Relaxed crystal structures

TiCo5Bi (P4/mmm), relaxed in r2SCAN:
{"group": "P4/mmm", "cell": {"a": 3.633, "c": 15.855}, "sites": [["Ti", "2g", 0, 0, 0.3891], ["Co", "2e", 0, 0.5, 0.5], ["Co", "2h", 0.5, 0.5, 0.1787], ["Co", "2h", 0.5, 0.5, 0.3906], ["Co", "4i", 0, 0.5, 0.2747], ["Bi", "2g", 0, 0, 0.1163]]}

TiCo5Bi (P-3), relaxed in r2SCAN:
{"group": "P-3", "cell": {"a": 4.259, "c": 51.386}, "sites": [["Bi", "2d", "1/3", "2/3", 0.0297], ["Ti", "2c", 0, 0, 0.0649], ["Co", "2d", "1/3", "2/3", 0.0807], ["Bi", "2d", "2/3", "1/3", 0.0981], ["Ti", "2d", "1/3", "2/3", 0.1319], ["Co", "2d", "2/3", "1/3", 0.1486], ["Bi", "2c", 0, 0, 0.1651], ["Ti", "2d", "2/3", "1/3", 0.1988], ["Co", "2c", 0, 0, 0.2153], ["Bi", "2d", "1/3", "2/3", 0.2321], ["Ti", "2c", 0, 0, 0.2673], ["Co", "2d", "1/3", "2/3", 0.2836], ["Co", "2d", "2/3", "1/3", 0.2854], ["Co", "6g", 0.6731, -0.0015, 0.3219], ["Co", "6g", 0.3351, -0.0002, 0.3615], ["Co", "6g", 0.6669, 0, 0.401], ["Co", "2c", 0, 0, 0.4405], ["Co", "2d", "1/3", "2/3", 0.4405], ["Co", "2d", "2/3", "1/3", 0.4406], ["Co", "6g", 0.3332, -0.0003, 0.4802]]}

TiCo5Bi (P3), relaxed in r2SCAN:
{"group": "P3", "cell": {"a": 4.275, "c": 43.588}, "sites": [["Bi", "1a", 0, 0, 0], ["Bi", "1b", "1/3", "2/3", 0.0787], ["Bi", "1c", "2/3", "1/3", 0.1573], ["Bi", "1a", 0, 0, 0.2359], ["Bi", "1b", "1/3", "2/3", 0.3145], ["Bi", "1c", "2/3", "1/3", 0.3931], ["Bi", "1a", 0, 0, 0.4707], ["Co", "1b", "1/3", "2/3", 0.0195], ["Co", "1c", "2/3", "1/3", 0.098], ["Co", "1a", 0, 0, 0.1766], ["Co", "1b", "1/3", "2/3", 0.2552], ["Co", "1c", "2/3", "1/3", 0.3338], ["Co", "1a", 0, 0, 0.4113], ["Ti", "1c", "2/3", "1/3", 0.0391], ["Ti", "1a", 0, 0, 0.1178], ["Ti", "1b", "1/3", "2/3", 0.1964], ["Ti", "1c", "2/3", "1/3", 0.275], ["Ti", "1a", 0, 0, 0.3538], ["Ti", "1b", "1/3", "2/3", 0.4328], ["Co", "3d", 0.6601, -0.0014, 0.5227], ["Co", "1a", 0, 0, 0.5678], ["Co", "1b", "1/3", "2/3", 0.5684], ["Co", "1c", "2/3", "1/3", 0.5682], ["Co", "3d", 0.3329, 0.0002, 0.6151], ["Co", "3d", 0.6664, 0, 0.6616], ["Co", "1a", 0, 0, 0.7083], ["Co", "1b", "1/3", "2/3", 0.7084], ["Co", "1c", "2/3", "1/3", 0.7084], ["Co", "3d", 0.3335, -0.0001, 0.755], ["Co", "3d", 0.6676, 0.0007, 0.8017], ["Co", "1a", 0, 0, 0.8487], ["Co", "1b", "1/3", "2/3", 0.8475], ["Co", "1c", "2/3", "1/3", 0.8484], ["Co", "3d", 0.3307, -0.0081, 0.8947], ["Co", "1c", "2/3", "1/3", 0.9375], ["Co", "1a", 0, 0, 0.9396], ["Ti", "1b", "1/3", "2/3", 0.9584]]}

TiCo5Bi (P3), relaxed in r2SCAN:
{"group": "P3", "cell": {"a": 4.279, "c": 49.58}, "sites": [["Bi", "1a", 0, 0, 0], ["Bi", "1b", "1/3", "2/3", 0.0691], ["Bi", "1c", "2/3", "1/3", 0.1381], ["Bi", "1a", 0, 0, 0.2071], ["Bi", "1b", "1/3", "2/3", 0.2761], ["Bi", "1c", "2/3", "1/3", 0.3451], ["Bi", "1a", 0, 0, 0.4141], ["Bi", "1b", "1/3", "2/3", 0.4834], ["Co", "1b", "1/3", "2/3", 0.017], ["Co", "1c", "2/3", "1/3", 0.0858], ["Co", "1a", 0, 0, 0.1549], ["Co", "1b", "1/3", "2/3", 0.2239], ["Co", "1c", "2/3", "1/3", 0.2929], ["Co", "1a", 0, 0, 0.3618], ["Co", "1b", "1/3", "2/3", 0.4305], ["Ti", "1c", "2/3", "1/3", 0.0343], ["Ti", "1a", 0, 0, 0.1034], ["Ti", "1b", "1/3", "2/3", 0.1724], ["Ti", "1c", "2/3", "1/3", 0.2414], ["Ti", "1a", 0, 0, 0.3105], ["Ti", "1b", "1/3", "2/3", 0.3795], ["Ti", "1c", "2/3", "1/3", 0.4483], ["Co", "1c", "2/3", "1/3", 0.502], ["Co", "3d", 0.6656, -0.0103, 0.5391], ["Co", "1a", 0, 0, 0.5795], ["Co", "1b", "1/3", "2/3", 0.5797], ["Co", "1c", "2/3", "1/3", 0.5784], ["Co", "3d", 0.3342, 0.0011, 0.6204], ["Co", "3d", 0.6666, -0.0002, 0.6613], ["Co", "1a", 0, 0, 0.7023], ["Co", "1b", "1/3", "2/3", 0.7023], ["Co", "1c", "2/3", "1/3", 0.7024], ["Co", "3d", 0.333, -0.0002, 0.7434], ["Co", "3d", 0.6667, 0.0005, 0.7843], ["Co", "1a", 0, 0, 0.8254], ["Co", "1b", "1/3", "2/3", 0.8253], ["Co", "1c", "2/3", "1/3", 0.8255], ["Co", "3d", 0.3333, 0.0004, 0.8663], ["Co", "3d", 0.6632, -0.0044, 0.9073], ["Co", "1c", "2/3", "1/3", 0.9456], ["Co", "1a", 0, 0, 0.9469], ["Ti", "1b", "1/3", "2/3", 0.9637]]}

TiCo5Bi (P63mc), relaxed in r2SCAN:
{"group": "P6_3mc", "cell": {"a": 4.669, "c": 20.411}, "sites": [["Ti", "2b", "1/3", "2/3", 0], ["Ti", "2b", "1/3", "2/3", 0.3297], ["Co", "2a", 0, 0, 0.1559], ["Co", "2b", "1/3", "2/3", 0.4532], ["Co", "2b", "1/3", "2/3", 0.6546], ["Co", "2b", "1/3", "2/3", 0.8749], ["Co", "6c", 0.1667, 0.8333, 0.557], ["Co", "6c", 0.1668, 0.8332, 0.7681], ["Bi", "2a", 0, 0, 0.4134], ["Bi", "2b", "1/3", "2/3", 0.1821]]}

TiCo5Bi (Pmmn), relaxed in r2SCAN:
{"group": "Pmmn", "origin": 2, "cell": {"a": 4.132, "b": 4.932, "c": 39.981}, "sites": [["Ti", "2a", 0.25, 0.25, 0.0451], ["Ti", "2a", 0.25, 0.25, 0.2635], ["Ti", "2a", 0.25, 0.25, 0.7033], ["Ti", "2a", 0.25, 0.25, 0.9281], ["Co", "2a", 0.25, 0.25, 0.1522], ["Co", "2a", 0.25, 0.25, 0.8134], ["Co", "2b", 0.25, 0.75, 0.037], ["Co", "2b", 0.25, 0.75, 0.1522], ["Co", "2b", 0.25, 0.75, 0.2599], ["Co", "2b", 0.25, 0.75, 0.7019], ["Co", "2b", 0.25, 0.75, 0.8121], ["Co", "2b", 0.25, 0.75, 0.9193], ["Co", "4e", 0.25, -0.0003, 0.7606], ["Co", "4e", 0.25, 0.0057, 0.3201], ["Co", "4e", 0.25, 0.5029, 0.866], ["Co", "4e", 0.25, 0.5043, 0.2048], ["Co", "4e", 0.25, 0.5107, 0.0997], ["Co", "4e", 0.25, 0.5105, 0.9836], ["Bi", "2a", 0.25, 0.25, 0.4562], ["Bi", "2a", 0.25, 0.25, 0.5324], ["Bi", "2b", 0.25, 0.75, 0.3799], ["Bi", "2b", 0.25, 0.75, 0.6362]]}
